Relaxed structures from a DFT study of interstitial O near the interface of amorphous HfO2 on amorphous InGaZn4O7

They can include metastable forms and reference structures, such as a clean host or a free molecule. Learned potentials proposed many of the starting structures, and made any amorphous part.

A periodic cell (Ga11Hf40In11O158Zn44, charge +1, net moment 1 μB), relaxed in HSE06:
264
Lattice="11 0 0 0 11 0 0 0 26.5684" pbc="T T T"
O 4.385 8.649 0.137
O 2.97 6.494 0.628
O 10.971 7.146 0.552
In 1.483 2.544 0.859
O 6.767 8.995 0.932
O 9.711 9.521 0.904
Zn 7.347 7.131 1.129
Zn 0.147 10.825 1.055
O 6.174 5.573 1.308
Zn 5.912 1.825 1.433
Zn 2.861 8.39 1.434
O 1.877 10.004 1.398
O 5.172 0.012 1.537
O 1.301 4.505 1.456
In 7.982 10.527 1.597
O 10.869 1.609 2.023
Zn 4.421 6.037 1.964
Zn 3.317 0.087 2.157
Zn 10.174 7.93 2.195
O 7.816 1.45 2.307
O 2.63 1.888 2.474
Zn 5.533 9.165 2.526
O 5.388 3.268 2.575
O 8.896 4.135 2.687
Zn 6.917 4.393 2.699
Ga 9.305 2.377 2.775
O 8.435 7.255 2.794
O 4.223 7.824 2.862
Zn 1.473 5.186 3.212
O 3.455 5.439 3.609
O 7.052 9.964 3.585
Zn 0.988 1.862 3.726
In 3.739 3.234 3.737
O 0.113 6.512 3.661
O 10.273 9.176 3.926
O 3.982 10.578 4.002
In 9.045 5.708 4.13
Zn 5.777 0.243 4.389
O 1.73 3.546 4.431
Zn 8.221 8.679 4.44
O 9.966 1.883 4.505
O 7.093 4.884 4.622
Ga 3.632 7.068 4.585
O 2.191 8.353 4.592
Zn 10.147 10.947 4.73
Ga 0.405 7.949 4.782
O 5.017 2.085 5.03
O 1.284 0.312 5.094
Ga 2.74 10.034 5.173
Zn 6.369 3.371 5.49
O 8.282 7.191 5.675
O 5.057 7.398 5.69
Zn 1.045 4.681 5.921
O 10.046 4.957 5.861
Zn 9.569 3.061 6.103
Zn 6.525 6.149 6.082
O 8.903 10.417 6.113
O 2.372 6.076 6.292
O 6.013 10.861 6.378
O 0.079 7.923 6.58
Ga 1.193 1.341 6.656
O 7.771 2.421 6.738
Zn 5.369 8.991 6.746
Zn 4.673 1.317 6.766
Ga 7.688 0.51 6.941
O 0.466 2.982 6.926
O 5.366 4.513 6.893
O 3.31 9.514 6.88
In 9.467 6.556 7.323
O 2.859 1.131 7.411
Zn 10.181 9.555 7.359
Zn 3.709 5.287 7.493
Zn 1.978 7.626 7.566
O 0.136 0.268 7.714
O 7.644 5.514 7.989
O 6.351 8.335 8.348
In 6.593 3.65 8.414
O 5.248 2.019 8.504
Ga 2.668 10.444 8.466
O 7.707 0.25 8.747
Zn 0.649 3.877 8.723
O 10.688 5.565 8.733
O 9.398 8.379 8.747
O 1.482 9.061 8.846
O 2.615 4.131 8.909
O 3.501 6.874 8.86
Zn 3.324 2.336 9.208
Ga 0.258 0.9 9.446
Zn 4.639 8.338 9.444
Zn 5.751 0.515 9.593
In 6.747 6.445 9.6
O 4.202 10.233 9.595
O 2.055 0.746 9.834
O 10.698 2.57 9.807
In 7.712 9.329 9.791
O 5.363 4.887 10.031
In 10.942 8.919 10.277
Zn 8.255 1.329 10.435
O 7.371 3.1 10.392
O 10.135 10.85 10.392
In 3.317 5.492 10.453
Ga 10.279 5.907 10.463
O 6.066 7.972 10.84
O 8.432 6.104 10.875
O 4.064 2.064 11.046
O 0.508 7.116 11.084
O 6.901 10.956 11.081
Zn 5.566 3.32 11.332
O 8.932 8.856 11.485
In 3.344 10.949 11.52
Zn 8.426 4.246 11.61
O 10.422 4.537 11.709
Zn 10.748 2.605 11.759
O 1.613 9.785 11.942
O 2.295 4.591 12.074
O 3.711 6.894 12.065
Zn 2.05 7.929 12.171
Zn 9.447 10.594 12.246
O 9.078 1.566 12.293
Zn 2.717 2.657 12.369
Zn 8.311 7.373 12.534
Ga 5.176 7.922 12.533
O 4.723 9.706 12.603
Zn 6.401 10.735 12.932
O 1.004 1.805 12.957
O 5.129 3.972 13.14
Zn 0.558 5.421 13.072
O 3.696 0.891 13.448
O 6.545 7.022 13.403
O 8.176 4.074 13.534
Zn 3.472 5.061 13.628
Zn 1.069 10.818 13.683
O 6.542 1.575 13.771
O 1.394 7.091 13.786
Ga 8.265 2.246 13.857
Zn 6.482 5.075 13.888
O 9.535 6.642 13.892
O 10.212 9.935 13.894
Zn 10.754 8.083 14.345
O 7.181 9.56 14.303
O 2.921 3.16 14.39
Hf 4.783 2.175 14.616
O 10.906 4.243 14.639
Zn 4.09 10.213 14.604
O 4.528 8.166 14.764
O 2.198 9.684 14.901
Hf 1.095 2.638 14.952
O 9.321 1.504 15.177
Hf 9.245 5.23 15.327
O 3.098 5.723 15.442
Hf 2.589 7.684 15.427
Hf 8.761 10.285 15.389
Hf 6.515 7.819 15.524
O 0.986 0.806 15.585
O 7.227 5.844 15.563
O 5.082 3.747 15.947
O 4.783 0.674 16.008
O 8.477 8.319 16.139
O 8.159 3.701 16.174
O 0.653 7.913 16.178
O 7.554 0.437 16.551
O 10.263 9.971 16.66
O 1.768 3.257 16.793
Hf 1.329 10.238 16.861
O 5.88 9.086 17.017
Hf 3.271 4.588 17.122
O 9.752 6.011 17.136
O 5.441 6.532 17.076
Hf 8.73 2.045 17.201
Hf 6.457 4.556 17.211
O 2.927 8.733 17.197
Hf 10.116 8.014 17.489
Hf 5.851 0.06 17.661
O 10.27 3.505 18.03
O 1.943 0.664 18.084
Hf 4.512 7.931 18.194
O 10.157 1.029 18.288
O 7.215 2.836 18.281
O 2.989 6.199 18.323
O 4.761 4.077 18.371
Hf 0.905 2.263 18.514
O 7.764 5.795 18.552
O 0.381 9.335 18.67
O 7.501 0.283 19.016
O 8.78 8.683 18.957
O 4.713 9.893 18.965
O 5.108 1.473 19.221
O 2.273 3.802 19.192
Hf 9.754 5.093 19.174
O 0.264 6.731 19.241
O 6.804 5.371 19.36
Hf 9.374 10.633 19.578
O 5.734 7.559 19.867
Hf 4.157 3.209 20.078
Hf 1.883 5.682 20.078
Hf 7.196 1.998 20.296
O 8.682 3.667 20.314
Hf 1.112 8.833 20.418
O 0.61 2.005 20.526
Hf 7.728 7.871 20.464
O 2.79 7.589 20.592
O 2.408 10.34 20.614
Hf 4.37 10.988 20.56
O 10.989 4.664 20.742
O 8.973 1.151 20.834
O 8.973 6.417 20.872
O 5.882 3.426 21.075
O 10.887 10.38 21.066
O 3.326 1.676 21.174
O 3.555 4.953 21.175
O 8.398 9.588 21.336
O 6.165 0.551 21.44
Hf 9.98 2.76 21.577
Hf 4.715 7.463 21.689
Hf 1.574 0.758 21.866
O 4.709 9.504 21.937
O 10.959 7.997 22.046
O 1.415 5.967 22.298
O 6.711 8.088 22.256
Hf 10.211 5.932 22.451
O 7.869 2.602 22.637
O 5.761 5.937 22.594
Hf 6.56 10.146 22.819
Hf 6.534 4.117 22.936
Hf 9.926 9.94 22.907
O 10.829 1.179 22.967
O 1.732 3.254 22.966
O 1.555 9.75 23.03
Hf 2.939 4.693 23.132
O 10.297 3.99 23.184
O 8.29 5.569 23.414
O 3.573 7.329 23.35
Hf 1.535 7.72 23.472
O 4.627 3.521 23.617
O 8.297 10.961 23.58
O 2.372 1.001 23.797
O 8.851 8.348 23.824
Hf 7.128 7.133 24.138
O 5.742 0.624 24.227
Hf 0.536 2.504 24.509
O 10.952 6.765 24.466
O 6.046 8.933 24.557
Hf 7.754 1.568 24.688
O 2.451 5.732 24.828
O 10.78 9.74 24.809
Hf 4.057 1.93 24.861
O 7.191 3.643 24.93
Zn 9.147 4.201 24.875
Hf 1.846 10.463 25.041
O 9.539 2.156 25.115
O 5.604 6.154 25.233
O 2.157 8.442 25.274
Hf 3.918 7.205 25.463
O 2.412 2.952 25.595
O 10.998 4.153 25.716
Hf 9.861 8.143 25.671
O 3.68 0.079 25.769
O 8.204 7.036 25.93
O 0.823 0.942 26.055
Hf 5.557 10.219 26.112
O 7.294 0.423 26.324
Zn 5.924 4.441 26.252
O 5.158 2.624 26.35
Hf 1.107 5.675 26.399

A periodic cell (Ga11Hf40In11O158Zn44), relaxed in HSE06:
264
Lattice="11 0 0 0 11 0 0 0 26.5684" pbc="T T T"
O 4.343 8.648 0.141
O 10.939 7.152 0.564
O 2.902 6.515 0.658
In 1.545 2.532 0.809
O 6.745 8.995 0.92
O 9.704 9.538 0.906
Zn 0.163 10.825 1.044
Zn 7.337 7.135 1.124
O 6.161 5.577 1.328
Zn 5.912 1.806 1.394
O 1.321 4.483 1.419
Zn 2.826 8.398 1.465
O 5.158 10.998 1.549
O 1.824 9.985 1.59
In 7.968 10.531 1.576
O 10.913 1.625 1.992
Zn 4.416 6.077 1.959
Zn 3.317 0.077 2.181
Zn 10.177 7.971 2.191
O 7.851 1.447 2.306
O 2.667 1.902 2.445
Zn 5.528 9.173 2.53
O 5.464 3.229 2.597
Ga 9.344 2.381 2.736
O 8.938 4.143 2.661
Zn 6.958 4.394 2.681
O 8.447 7.258 2.787
O 4.22 7.835 2.879
Zn 1.504 5.182 3.166
O 3.483 5.434 3.594
O 7.066 9.962 3.575
Zn 1.02 1.869 3.696
In 3.782 3.236 3.71
O 0.152 6.513 3.655
O 10.279 9.179 3.933
O 4.015 10.602 4.03
In 9.091 5.713 4.11
Zn 5.819 0.26 4.38
O 1.769 3.549 4.406
Zn 8.236 8.674 4.415
O 10.006 1.897 4.475
O 7.148 4.893 4.603
Ga 3.632 7.056 4.607
O 2.208 8.37 4.595
Zn 10.168 10.962 4.717
Ga 0.427 7.959 4.773
O 5.051 2.097 5.027
O 1.311 0.326 5.092
Ga 2.761 10.044 5.173
Zn 6.413 3.379 5.463
O 8.324 7.203 5.669
O 5.085 7.41 5.684
Zn 1.092 4.696 5.88
O 10.095 4.976 5.851
Zn 6.573 6.171 6.047
Zn 9.616 3.074 6.071
O 8.949 10.456 6.126
O 2.431 6.111 6.219
O 6.065 10.86 6.372
O 0.123 7.944 6.58
Zn 4.723 1.306 6.75
Ga 1.234 1.353 6.651
O 7.824 2.446 6.717
Zn 5.411 8.999 6.742
O 0.508 2.997 6.901
O 5.447 4.559 6.854
O 3.326 9.508 6.885
Ga 7.724 0.536 6.961
In 9.517 6.576 7.321
O 2.904 1.133 7.406
Zn 3.778 5.318 7.402
Zn 10.216 9.584 7.364
Zn 2.04 7.687 7.528
O 0.191 0.29 7.734
O 7.718 5.543 8.002
O 5.336 2.056 8.435
In 6.673 3.684 8.385
O 6.402 8.356 8.355
Ga 2.703 10.462 8.473
Zn 0.707 3.899 8.69
O 10.749 5.588 8.736
O 7.777 0.297 8.763
O 2.685 4.141 8.781
O 3.556 6.909 8.789
O 9.43 8.411 8.751
O 1.519 9.082 8.862
Zn 3.394 2.362 9.153
Zn 4.689 8.362 9.445
Ga 0.308 0.933 9.463
In 6.817 6.49 9.607
O 4.242 10.248 9.588
Zn 5.726 0.655 9.712
O 2.107 0.779 9.844
O 10.784 2.617 9.819
In 7.732 9.389 9.793
O 5.437 4.914 9.982
In 3.385 5.496 10.326
In 10.963 8.946 10.279
Zn 8.323 1.36 10.447
O 7.452 3.137 10.377
O 10.187 10.889 10.415
Ga 10.332 5.925 10.466
O 4.254 1.987 10.915
O 8.486 6.131 10.886
O 6.082 7.999 10.861
O 0.532 7.153 11.097
O 6.946 10.998 11.091
Zn 5.645 3.349 11.29
O 8.953 8.897 11.492
In 3.379 10.934 11.502
Zn 8.464 4.281 11.645
O 10.475 4.585 11.744
Zn 10.853 2.668 11.774
O 2.474 4.456 11.879
O 3.736 6.912 12.016
O 1.643 9.803 11.958
Zn 2.053 7.936 12.218
O 9.171 1.616 12.306
Zn 2.864 2.617 12.338
Zn 9.489 10.624 12.274
Zn 8.327 7.408 12.547
Ga 5.19 7.952 12.582
O 4.753 9.754 12.637
Zn 6.47 10.742 12.943
O 1.108 1.893 12.982
O 5.157 3.948 13.085
Zn 0.344 5.569 13.205
O 3.728 1.035 13.341
Zn 3.555 5.222 13.298
O 6.569 7.022 13.411
O 8.179 4.102 13.558
Zn 1.126 10.801 13.713
O 6.649 1.573 13.765
O 1.411 7.098 13.825
Ga 8.357 2.278 13.877
O 9.602 6.671 13.877
O 10.233 9.989 13.936
Zn 6.458 5.048 13.997
O 7.26 9.598 14.306
Zn 10.788 8.15 14.407
Hf 4.888 2.197 14.565
Zn 4.097 10.204 14.638
O 2.998 3.165 14.723
O 10.906 4.253 14.676
O 4.572 8.199 14.751
O 2.238 9.633 14.896
Hf 1.078 2.615 14.983
O 3.311 5.727 15.09
O 9.406 1.611 15.24
Hf 9.255 5.268 15.372
O 1.036 0.766 15.547
Hf 2.632 7.613 15.536
Hf 6.563 7.887 15.524
Hf 8.815 10.324 15.468
O 7.262 5.924 15.588
O 4.779 0.693 15.935
O 5.29 3.754 15.87
O 8.535 8.363 16.146
O 8.164 3.809 16.249
O 0.674 7.959 16.187
O 7.564 0.525 16.546
Hf 3.388 4.376 16.575
O 1.681 3.279 16.848
O 10.295 10.006 16.76
Hf 1.371 10.248 16.9
O 5.484 6.7 17.032
O 5.963 9.225 17.005
O 9.762 6.039 17.118
O 3.023 8.886 17.162
Hf 8.695 2.146 17.259
O 2.698 6.232 17.349
Hf 6.546 4.801 17.36
Hf 5.841 0.177 17.641
Hf 10.184 7.997 17.565
O 1.857 0.74 18.112
O 10.155 3.543 18.129
O 4.645 4.311 18.248
Hf 4.591 8.096 18.159
O 10.074 1.067 18.349
O 7.157 2.933 18.321
Hf 0.818 2.352 18.571
O 7.623 5.857 18.744
O 2.94 6.639 18.7
O 0.575 9.219 18.662
O 7.405 0.368 19.023
O 8.807 8.708 18.985
O 4.744 10.011 18.974
O 5.038 1.602 19.191
Hf 9.485 5.161 19.21
O 0.093 6.666 19.25
O 2.106 3.888 19.361
Hf 9.23 10.689 19.621
O 5.587 7.52 19.879
Hf 4.073 3.381 19.989
Hf 7.091 2.087 20.308
Hf 1.625 5.668 20.265
Hf 7.619 7.771 20.339
O 8.527 3.684 20.418
Hf 1.083 8.95 20.521
Hf 4.318 0.112 20.562
O 0.461 2.059 20.564
O 2.366 10.466 20.674
O 8.843 1.185 20.894
O 10.773 4.713 20.86
O 8.848 6.436 21
O 2.537 7.583 21.007
O 3.26 1.831 21.088
O 5.789 3.529 21.066
O 10.757 10.408 21.051
O 3.453 4.992 21.281
O 8.232 9.591 21.307
O 6.073 0.634 21.475
Hf 9.855 2.799 21.626
Hf 4.632 7.432 21.72
Hf 1.53 0.926 21.884
O 4.687 9.511 21.85
O 10.896 7.942 22.043
O 6.654 8.031 22.213
O 1.29 5.817 22.422
Hf 10.078 5.955 22.553
O 7.767 2.598 22.708
O 5.689 5.938 22.674
Hf 6.542 10.09 22.708
O 1.581 3.061 22.898
Hf 9.884 9.903 22.907
O 10.777 1.141 23.045
Hf 6.429 4.111 22.969
O 1.387 9.714 22.976
Hf 2.795 4.515 23.18
O 10.191 3.957 23.286
O 3.597 7.431 23.443
Hf 1.55 7.674 23.389
O 8.193 5.521 23.498
O 4.543 3.473 23.623
O 8.239 10.917 23.586
O 2.542 0.857 23.691
O 8.843 8.27 23.784
Hf 7.055 7.139 24.134
O 5.675 0.642 24.269
O 10.95 6.774 24.498
O 6.06 8.972 24.525
Hf 0.346 2.524 24.557
Hf 7.672 1.535 24.662
O 2.431 5.699 24.825
O 10.692 9.777 24.825
Hf 4.03 1.858 24.865
Hf 1.787 10.445 24.939
O 7.07 3.601 24.984
Zn 9.005 4.205 24.967
O 9.428 2.141 25.22
O 2.081 8.45 25.238
O 5.563 6.175 25.292
O 2.299 2.966 25.449
Hf 3.859 7.192 25.488
Hf 9.842 8.137 25.66
O 3.596 0.054 25.83
O 10.876 4.185 25.771
O 8.174 7.052 25.926
O 0.819 0.93 26.024
Hf 5.506 10.209 26.102
Zn 5.829 4.433 26.288
O 7.204 0.456 26.354
O 4.984 2.655 26.419
Hf 1.053 5.684 26.381

A periodic cell (Ga11Hf40In11O158Zn44, charge -1, net moment 1 μB), relaxed in HSE06:
264
Lattice="11 0 0 0 11 0 0 0 26.5684" pbc="T T T"
O 4.406 8.622 0.087
O 2.975 6.562 0.583
O 0.108 7.265 0.708
In 1.566 2.573 0.825
O 6.781 9.021 0.916
O 9.722 9.598 0.999
Zn 0.179 10.884 1.015
Zn 7.38 7.174 1.202
O 6.161 5.63 1.281
Zn 5.92 1.835 1.367
O 1.368 4.529 1.419
Zn 2.862 8.422 1.357
O 1.857 10.01 1.493
O 5.166 0.016 1.578
In 7.963 10.573 1.596
Zn 4.403 6.105 1.915
O 10.92 1.668 2.008
Zn 3.314 0.09 2.18
O 7.842 1.479 2.345
Zn 10.22 8.017 2.274
O 2.675 1.916 2.461
Zn 5.553 9.183 2.513
O 5.447 3.272 2.554
O 8.927 4.167 2.672
Zn 6.947 4.426 2.658
Ga 9.346 2.405 2.752
O 8.476 7.292 2.839
O 4.233 7.865 2.852
Zn 1.508 5.2 3.172
O 3.494 5.465 3.582
O 7.073 9.969 3.589
Zn 1.026 1.893 3.705
In 3.789 3.262 3.706
O 0.153 6.487 3.73
O 10.315 9.175 3.989
O 4.003 10.618 4.035
In 9.082 5.721 4.139
Zn 5.814 0.266 4.368
O 1.779 3.568 4.416
O 10.009 1.904 4.488
Zn 8.249 8.713 4.479
O 7.121 4.915 4.588
Ga 3.666 7.098 4.557
O 2.22 8.371 4.604
Zn 10.188 10.971 4.735
Ga 0.45 7.937 4.823
O 5.058 2.109 5.01
O 1.313 0.333 5.092
Ga 2.761 10.05 5.182
Zn 6.419 3.388 5.458
O 8.312 7.209 5.7
O 5.082 7.421 5.679
Zn 1.066 4.7 5.887
O 10.064 4.963 5.879
Zn 9.608 3.062 6.09
Zn 6.561 6.176 6.059
O 8.935 10.439 6.112
O 2.392 6.098 6.255
O 6.06 10.859 6.365
O 0.115 7.933 6.616
Ga 1.234 1.349 6.657
Zn 4.717 1.305 6.731
O 7.814 2.437 6.71
O 5.439 4.557 6.849
Zn 5.398 9.005 6.757
O 0.5 2.987 6.901
O 3.329 9.517 6.887
Ga 7.715 0.528 6.963
In 9.502 6.569 7.347
O 2.903 1.133 7.409
Zn 3.76 5.301 7.391
Zn 10.192 9.574 7.377
Zn 2.018 7.644 7.565
O 0.194 0.266 7.725
O 7.702 5.533 8.011
O 5.345 2.034 8.415
In 6.659 3.675 8.386
O 6.39 8.348 8.356
Ga 2.695 10.444 8.474
Zn 0.704 3.883 8.693
O 10.753 5.575 8.74
O 7.83 0.274 8.755
O 2.68 4.118 8.776
O 3.556 6.887 8.795
O 9.422 8.393 8.76
O 1.518 9.059 8.871
Zn 3.388 2.343 9.149
Ga 0.299 0.906 9.458
Zn 4.68 8.341 9.461
In 6.806 6.478 9.622
O 4.227 10.223 9.59
Zn 5.672 0.672 9.755
O 2.096 0.754 9.844
O 10.755 2.588 9.785
In 7.718 9.378 9.795
O 5.436 4.889 9.979
In 3.387 5.469 10.325
In 10.97 8.921 10.299
Zn 8.302 1.328 10.44
O 7.441 3.111 10.362
O 10.207 10.862 10.435
Ga 10.33 5.902 10.47
O 4.27 1.948 10.885
O 8.486 6.114 10.878
O 6.062 7.979 10.869
O 0.526 7.123 11.109
O 6.917 10.974 11.075
Zn 5.635 3.319 11.285
O 8.949 8.884 11.485
In 3.362 10.881 11.501
Zn 8.447 4.261 11.621
Zn 10.794 2.618 11.74
O 10.463 4.541 11.72
O 2.467 4.408 11.852
O 3.735 6.862 12.013
O 1.642 9.72 11.956
O 9.126 1.564 12.3
Zn 2.794 2.571 12.343
Zn 2.047 7.855 12.263
Zn 9.499 10.594 12.298
Zn 8.34 7.402 12.549
Ga 5.171 7.913 12.621
O 4.756 9.728 12.648
O 1.038 1.821 12.923
Zn 6.477 10.711 12.948
O 5.149 3.901 13.075
Zn 0.325 5.472 13.212
O 3.654 0.996 13.286
Zn 3.526 5.154 13.296
O 6.595 6.984 13.377
O 8.159 4.065 13.516
Zn 1.163 10.66 13.715
O 6.63 1.536 13.781
O 1.435 6.949 13.849
Ga 8.338 2.251 13.883
Zn 6.453 5.028 13.937
O 9.598 6.629 13.872
O 10.247 9.896 13.938
O 7.316 9.546 14.268
Zn 10.828 8.06 14.414
Hf 4.821 2.159 14.52
O 2.886 3.107 14.657
O 10.853 4.193 14.666
O 4.602 8.104 14.698
Zn 4.099 10.092 14.659
Hf 0.948 2.473 14.931
O 2.264 9.456 14.893
O 3.453 5.632 15.099
O 9.503 1.614 15.194
Hf 9.233 5.238 15.375
O 1.089 0.612 15.484
Hf 6.562 7.848 15.499
Hf 8.848 10.231 15.483
O 7.23 5.871 15.552
Hf 2.632 7.42 15.613
O 4.746 0.629 15.863
O 5.193 3.606 15.888
O 8.123 3.745 16.17
O 0.672 7.868 16.191
O 8.544 8.313 16.178
O 7.636 0.49 16.525
Hf 3.246 4.262 16.57
O 1.559 3.097 16.77
O 10.343 9.937 16.777
O 6.033 9.301 16.91
Hf 1.42 10.118 16.883
O 5.489 6.713 16.999
O 9.738 6.004 17.117
Hf 8.711 2.135 17.207
O 3.061 8.713 17.151
Hf 6.471 4.727 17.289
O 2.38 5.945 17.351
Hf 5.852 0.244 17.586
Hf 10.195 7.946 17.594
O 1.811 0.644 18.089
O 10.136 3.474 18.093
Hf 4.747 8.177 18.147
O 7.081 2.753 18.211
O 4.58 4.317 18.228
O 10.01 0.999 18.366
Hf 0.785 2.256 18.558
O 7.591 5.594 18.638
O 0.704 9.071 18.64
O 4.619 10.15 18.819
O 7.3 0.256 19.075
O 8.938 8.687 19.122
O 5.006 1.633 19.196
O 2.13 3.805 19.155
Hf 9.446 5.073 19.212
O 0.161 6.564 19.18
Hf 2.028 5.841 19.354
O 3.62 7.079 19.45
Hf 9.136 10.712 19.658
O 5.902 7.931 19.822
Hf 4.049 3.36 19.976
Hf 7.004 2.066 20.276
O 8.44 3.59 20.35
Hf 4.254 0.108 20.51
O 0.416 2.034 20.564
Hf 7.701 7.856 20.559
Hf 0.956 9.004 20.567
O 2.294 10.495 20.681
O 8.736 1.179 20.934
O 10.63 4.58 20.911
O 8.893 6.356 20.88
O 3.217 1.833 21.067
O 5.735 3.509 21.08
O 3.322 5.027 21.108
O 10.648 10.442 21.076
O 2.287 7.747 21.314
Hf 4.426 7.457 21.362
O 5.981 0.631 21.491
O 8.154 9.62 21.462
Hf 9.799 2.786 21.631
O 5.806 5.888 21.808
O 4.653 9.476 21.771
Hf 1.507 0.954 21.912
O 10.743 7.991 22.147
Hf 10.128 5.864 22.41
O 6.622 7.882 22.38
O 1.151 5.817 22.618
O 7.677 2.657 22.735
Hf 6.461 10.116 22.752
O 1.586 3.087 22.94
Hf 6.475 4.215 22.954
Hf 2.737 4.659 23.039
O 1.242 9.84 22.981
Hf 9.918 9.988 23.026
O 10.753 1.18 23.082
O 10.093 3.947 23.326
O 3.659 7.088 23.253
Hf 1.559 7.702 23.311
O 8.1 5.651 23.414
O 4.561 3.642 23.609
O 8.198 10.983 23.619
O 2.615 0.862 23.666
O 8.864 8.461 24.018
O 5.659 0.659 24.264
Hf 7.232 7.285 24.323
Hf 0.337 2.589 24.582
O 6.021 9.007 24.562
Hf 7.648 1.589 24.691
O 0.078 6.911 24.703
Hf 4.024 1.983 24.817
O 2.515 5.674 24.873
Hf 1.839 10.514 24.939
O 7.135 3.695 24.989
Zn 9.023 4.258 25.027
O 5.655 6.125 25.038
O 2.365 8.556 25.018
O 10.788 9.844 24.967
O 9.416 2.159 25.26
Hf 3.935 7.181 25.341
O 2.314 2.972 25.482
O 10.89 4.25 25.783
Hf 9.959 8.206 25.804
O 3.612 0.17 25.869
O 0.833 1 26.034
O 8.322 7.008 26.063
Hf 5.468 10.274 26.115
Zn 5.861 4.482 26.251
O 7.168 0.524 26.394
O 5.051 2.696 26.366
Hf 1.105 5.756 26.364
